Relaxed structures from a DFT study of H2S adsorbed on bare Cu(100)

They can include metastable forms and reference structures, such as a clean host or a free molecule. Learned potentials proposed many of the starting structures, and made any amorphous part.

A slab (Cu64H2S), relaxed in r2SCAN+rVV10 with the first 32 atoms held:
67
Lattice="10.07 0 0 0 10.07 0 0 0 22" pbc="T T F"
Cu 1.259 1.259 5
Cu 3.776 1.259 5
Cu 6.294 1.259 5
Cu 8.811 1.259 5
Cu 1.259 3.776 5
Cu 3.776 3.776 5
Cu 6.294 3.776 5
Cu 8.811 3.776 5
Cu 1.259 6.294 5
Cu 3.776 6.294 5
Cu 6.294 6.294 5
Cu 8.811 6.294 5
Cu 1.259 8.811 5
Cu 3.776 8.811 5
Cu 6.294 8.811 5
Cu 8.811 8.811 5
Cu 0 0 6.78
Cu 2.518 0 6.78
Cu 5.035 0 6.78
Cu 7.553 0 6.78
Cu 0 2.518 6.78
Cu 2.518 2.518 6.78
Cu 5.035 2.518 6.78
Cu 7.553 2.518 6.78
Cu 0 5.035 6.78
Cu 2.518 5.035 6.78
Cu 5.035 5.035 6.78
Cu 7.553 5.035 6.78
Cu 0 7.553 6.78
Cu 2.518 7.553 6.78
Cu 5.035 7.553 6.78
Cu 7.553 7.553 6.78
Cu 1.255 1.255 8.572
Cu 3.773 1.26 8.569
Cu 6.298 1.26 8.569
Cu 8.815 1.256 8.572
Cu 1.259 3.773 8.568
Cu 3.789 3.789 8.591
Cu 6.281 3.79 8.593
Cu 8.811 3.773 8.569
Cu 1.259 6.298 8.568
Cu 3.79 6.281 8.594
Cu 6.281 6.281 8.595
Cu 8.811 6.297 8.569
Cu 1.257 8.814 8.573
Cu 3.773 8.811 8.57
Cu 6.297 8.81 8.57
Cu 8.814 8.814 8.574
Cu 0 0 10.315
Cu 2.52 0 10.31
Cu 5.035 0.004 10.309
Cu 7.55 0.001 10.31
Cu 0.001 2.52 10.311
Cu 2.514 2.515 10.301
Cu 5.035 2.487 10.302
Cu 7.555 2.515 10.302
Cu 0.001 5.035 10.309
Cu 2.486 5.035 10.299
Cu 7.584 5.035 10.302
Cu 0.001 7.55 10.31
Cu 2.517 7.551 10.305
Cu 5.034 7.586 10.306
Cu 7.554 7.553 10.303
Cu 5.034 5.039 10.441
S 5.042 5.047 12.786
H 5.786 3.957 13.07
H 3.891 4.408 13.078

A slab (Cu64H2S), relaxed in r2SCAN+rVV10 with the first 32 atoms held:
67
Lattice="10.07 0 0 0 10.07 0 0 0 22" pbc="T T F"
Cu 1.259 1.259 5
Cu 3.776 1.259 5
Cu 6.294 1.259 5
Cu 8.811 1.259 5
Cu 1.259 3.776 5
Cu 3.776 3.776 5
Cu 6.294 3.776 5
Cu 8.811 3.776 5
Cu 1.259 6.294 5
Cu 3.776 6.294 5
Cu 6.294 6.294 5
Cu 8.811 6.294 5
Cu 1.259 8.811 5
Cu 3.776 8.811 5
Cu 6.294 8.811 5
Cu 8.811 8.811 5
Cu 0 0 6.78
Cu 2.518 0 6.78
Cu 5.035 0 6.78
Cu 7.553 0 6.78
Cu 0 2.518 6.78
Cu 2.518 2.518 6.78
Cu 5.035 2.518 6.78
Cu 7.553 2.518 6.78
Cu 0 5.035 6.78
Cu 2.518 5.035 6.78
Cu 5.035 5.035 6.78
Cu 7.553 5.035 6.78
Cu 0 7.553 6.78
Cu 2.518 7.553 6.78
Cu 5.035 7.553 6.78
Cu 7.553 7.553 6.78
Cu 1.258 1.259 8.575
Cu 3.771 1.259 8.563
Cu 6.3 1.259 8.563
Cu 8.813 1.259 8.576
Cu 1.256 3.77 8.566
Cu 3.785 3.789 8.588
Cu 6.285 3.789 8.588
Cu 8.815 3.77 8.566
Cu 1.259 6.294 8.564
Cu 3.792 6.294 8.598
Cu 6.278 6.294 8.598
Cu 8.812 6.294 8.564
Cu 1.256 8.818 8.566
Cu 3.785 8.799 8.588
Cu 6.285 8.799 8.588
Cu 8.815 8.818 8.566
Cu 5.035 0.028 10.307
Cu 0 2.521 10.313
Cu 2.521 2.519 10.306
Cu 5.035 2.488 10.307
Cu 7.549 2.519 10.306
Cu 0 5.037 10.306
Cu 2.487 5.031 10.296
Cu 7.583 5.031 10.296
Cu 0 7.551 10.306
Cu 2.487 7.556 10.297
Cu 7.583 7.556 10.297
Cu 0 10.068 10.313
Cu 2.521 10.069 10.306
Cu 7.549 10.069 10.306
Cu 5.035 4.961 10.404
Cu 5.035 7.624 10.404
S 5.035 6.285 12.315
H 4.035 6.268 13.228
H 6.035 6.268 13.229

A slab (Cu64H2S), relaxed in r2SCAN+rVV10 with the first 32 atoms held:
67
Lattice="10.07 0 0 0 10.07 0 0 0 22" pbc="T T F"
Cu 1.259 1.259 5
Cu 3.776 1.259 5
Cu 6.294 1.259 5
Cu 8.811 1.259 5
Cu 1.259 3.776 5
Cu 3.776 3.776 5
Cu 6.294 3.776 5
Cu 8.811 3.776 5
Cu 1.259 6.294 5
Cu 3.776 6.294 5
Cu 6.294 6.294 5
Cu 8.811 6.294 5
Cu 1.259 8.811 5
Cu 3.776 8.811 5
Cu 6.294 8.811 5
Cu 8.811 8.811 5
Cu 0 0 6.78
Cu 2.518 0 6.78
Cu 5.035 0 6.78
Cu 7.553 0 6.78
Cu 0 2.518 6.78
Cu 2.518 2.518 6.78
Cu 5.035 2.518 6.78
Cu 7.553 2.518 6.78
Cu 0 5.035 6.78
Cu 2.518 5.035 6.78
Cu 5.035 5.035 6.78
Cu 7.553 5.035 6.78
Cu 0 7.553 6.78
Cu 2.518 7.553 6.78
Cu 5.035 7.553 6.78
Cu 7.553 7.553 6.78
Cu 1.26 1.255 8.568
Cu 3.791 1.272 8.594
Cu 6.281 1.272 8.595
Cu 8.811 1.256 8.57
Cu 1.259 3.78 8.569
Cu 3.788 3.764 8.589
Cu 6.282 3.762 8.592
Cu 8.811 3.78 8.569
Cu 1.255 6.298 8.571
Cu 3.772 6.293 8.569
Cu 6.298 6.293 8.568
Cu 8.815 6.297 8.572
Cu 1.257 8.809 8.574
Cu 3.773 8.812 8.57
Cu 6.296 8.813 8.571
Cu 8.814 8.809 8.574
Cu 0.001 0.003 10.31
Cu 2.517 0.002 10.305
Cu 7.554 -0.001 10.304
Cu 0.003 2.518 10.309
Cu 2.487 2.518 10.299
Cu 7.584 2.52 10.304
Cu 0 5.033 10.311
Cu 2.513 5.038 10.301
Cu 7.553 5.037 10.302
Cu 5.035 5.066 10.299
Cu 5.036 7.549 10.31
Cu 0 7.553 10.315
Cu 2.52 7.553 10.31
Cu 7.55 7.551 10.31
Cu 5.032 10.037 10.306
Cu 5.034 2.514 10.438
S 5.072 2.592 12.786
H 5.329 3.901 12.991
H 3.766 2.745 13.088

A slab (Cu64H2S), relaxed in rev-vdW-DF2 with the first 32 atoms held:
67
Lattice="10.204 0 0 0 10.204 0 0 0 22.2926" pbc="T T F"
Cu 1.276 1.276 5.067
Cu 3.826 1.276 5.067
Cu 6.378 1.276 5.067
Cu 8.928 1.276 5.067
Cu 1.276 3.826 5.067
Cu 3.826 3.826 5.067
Cu 6.378 3.826 5.067
Cu 8.928 3.826 5.067
Cu 1.276 6.378 5.067
Cu 3.826 6.378 5.067
Cu 6.378 6.378 5.067
Cu 8.928 6.378 5.067
Cu 1.276 8.928 5.067
Cu 3.826 8.928 5.067
Cu 6.378 8.928 5.067
Cu 8.928 8.928 5.067
Cu 0 0 6.87
Cu 2.551 0 6.87
Cu 5.102 0 6.87
Cu 7.653 0 6.87
Cu 0 2.551 6.87
Cu 2.551 2.551 6.87
Cu 5.102 2.551 6.87
Cu 7.653 2.551 6.87
Cu 0 5.102 6.87
Cu 2.551 5.102 6.87
Cu 5.102 5.102 6.87
Cu 7.653 5.102 6.87
Cu 0 7.653 6.87
Cu 2.551 7.653 6.87
Cu 5.102 7.653 6.87
Cu 7.653 7.653 6.87
Cu 1.274 1.274 8.683
Cu 3.823 1.276 8.678
Cu 6.381 1.277 8.679
Cu 8.931 1.273 8.683
Cu 1.276 3.822 8.677
Cu 3.842 3.84 8.704
Cu 6.365 3.84 8.705
Cu 8.928 3.823 8.679
Cu 1.276 6.382 8.677
Cu 3.84 6.365 8.7
Cu 6.365 6.363 8.702
Cu 8.929 6.382 8.678
Cu 1.272 8.932 8.682
Cu 3.822 8.928 8.678
Cu 6.382 8.928 8.677
Cu 8.932 8.931 8.683
Cu 0 0 10.449
Cu 2.553 0.001 10.444
Cu 7.651 -0.001 10.444
Cu 5.099 2.518 10.436
Cu 0.001 2.554 10.444
Cu 2.551 2.553 10.439
Cu 7.654 2.55 10.437
Cu 0.003 5.102 10.442
Cu 2.521 5.102 10.43
Cu 7.687 5.104 10.434
Cu 0 7.651 10.444
Cu 2.549 7.655 10.436
Cu 5.102 7.685 10.43
Cu 7.653 7.654 10.437
Cu 5.102 10.201 10.443
Cu 5.101 5.102 10.572
S 5.155 5.078 12.951
H 5.453 6.376 13.227
H 3.844 5.259 13.262

A slab (Cu64H2S), relaxed in vdW-DF2 with the first 32 atoms held:
67
Lattice="10.6168 0 0 0 10.6168 0 0 0 23.1946" pbc="T T F"
Cu 1.327 1.327 5.271
Cu 3.981 1.327 5.271
Cu 6.636 1.327 5.271
Cu 9.289 1.327 5.271
Cu 1.327 3.981 5.271
Cu 3.981 3.981 5.271
Cu 6.636 3.981 5.271
Cu 9.289 3.981 5.271
Cu 1.327 6.636 5.271
Cu 3.981 6.636 5.271
Cu 6.636 6.636 5.271
Cu 9.289 6.636 5.271
Cu 1.327 9.289 5.271
Cu 3.981 9.289 5.271
Cu 6.636 9.289 5.271
Cu 9.289 9.289 5.271
Cu 0 0 7.148
Cu 2.655 0 7.148
Cu 5.308 0 7.148
Cu 7.963 0 7.148
Cu 0 2.655 7.148
Cu 2.655 2.655 7.148
Cu 5.308 2.655 7.148
Cu 7.963 2.655 7.148
Cu 0 5.308 7.148
Cu 2.655 5.308 7.148
Cu 5.308 5.308 7.148
Cu 7.963 5.308 7.148
Cu 0 7.963 7.148
Cu 2.655 7.963 7.148
Cu 5.308 7.963 7.148
Cu 7.963 7.963 7.148
Cu 1.325 1.325 9.031
Cu 3.976 1.327 9.024
Cu 6.641 1.327 9.024
Cu 9.293 1.324 9.031
Cu 1.327 3.976 9.023
Cu 9.29 3.977 9.025
Cu 1.327 6.642 9.023
Cu 9.291 6.642 9.024
Cu 1.324 9.294 9.03
Cu 3.976 9.29 9.023
Cu 6.642 9.29 9.023
Cu 9.293 9.293 9.031
Cu 3.999 3.998 9.057
Cu 6.62 3.997 9.059
Cu 3.998 6.62 9.055
Cu 6.62 6.618 9.057
Cu 5.306 2.614 10.84
Cu 2.654 2.655 10.848
Cu 7.964 2.653 10.846
Cu 2.615 5.309 10.835
Cu 8.004 5.311 10.839
Cu 2.653 7.965 10.846
Cu 5.309 8.002 10.835
Cu 7.963 7.964 10.848
Cu 0 0 10.859
Cu 2.656 0 10.853
Cu 7.961 -0.001 10.853
Cu 0.001 2.656 10.853
Cu 0.003 5.309 10.852
Cu 0 7.962 10.853
Cu 5.309 10.615 10.852
Cu 5.309 5.309 10.986
S 5.366 5.261 13.583
H 5.422 6.587 13.845
H 4.042 5.201 13.853

A slab (Cu64H2S), relaxed in RPBE with the first 32 atoms held:
67
Lattice="10.3882 0 0 0 10.3882 0 0 0 22.6952" pbc="T T F"
Cu 1.299 1.299 5.158
Cu 3.895 1.299 5.158
Cu 6.493 1.299 5.158
Cu 9.089 1.299 5.158
Cu 1.299 3.895 5.158
Cu 3.895 3.895 5.158
Cu 6.493 3.895 5.158
Cu 9.089 3.895 5.158
Cu 1.299 6.493 5.158
Cu 3.895 6.493 5.158
Cu 6.493 6.493 5.158
Cu 9.089 6.493 5.158
Cu 1.299 9.089 5.158
Cu 3.895 9.089 5.158
Cu 6.493 9.089 5.158
Cu 9.089 9.089 5.158
Cu 0 0 6.994
Cu 2.598 0 6.994
Cu 5.194 0 6.994
Cu 7.792 0 6.994
Cu 0 2.598 6.994
Cu 2.598 2.598 6.994
Cu 5.194 2.598 6.994
Cu 7.792 2.598 6.994
Cu 0 5.194 6.994
Cu 2.598 5.194 6.994
Cu 5.194 5.194 6.994
Cu 7.792 5.194 6.994
Cu 0 7.792 6.994
Cu 2.598 7.792 6.994
Cu 5.194 7.792 6.994
Cu 7.792 7.792 6.994
Cu 1.296 1.296 8.838
Cu 3.891 1.299 8.832
Cu 6.496 1.3 8.833
Cu 9.093 1.296 8.838
Cu 1.3 3.891 8.832
Cu 9.089 3.892 8.834
Cu 1.3 6.497 8.832
Cu 9.09 6.497 8.833
Cu 1.296 9.093 8.838
Cu 3.891 9.089 8.832
Cu 6.497 9.089 8.832
Cu 9.093 9.092 8.839
Cu 3.913 3.912 8.863
Cu 6.477 3.912 8.864
Cu 3.912 6.477 8.861
Cu 6.477 6.475 8.863
Cu 0 0 10.625
Cu 2.6 0 10.619
Cu 7.789 -0.001 10.619
Cu 0.001 2.6 10.619
Cu 2.596 2.597 10.612
Cu 5.192 2.563 10.61
Cu 7.793 2.595 10.611
Cu 0.002 5.194 10.616
Cu 2.565 5.195 10.606
Cu 7.825 5.197 10.61
Cu 0 7.789 10.619
Cu 2.596 7.793 10.611
Cu 5.194 7.823 10.606
Cu 7.791 7.792 10.613
Cu 5.194 10.387 10.616
Cu 5.193 5.196 10.785
S 5.27 5.124 13.278
H 3.968 4.907 13.59
H 5.177 6.439 13.599
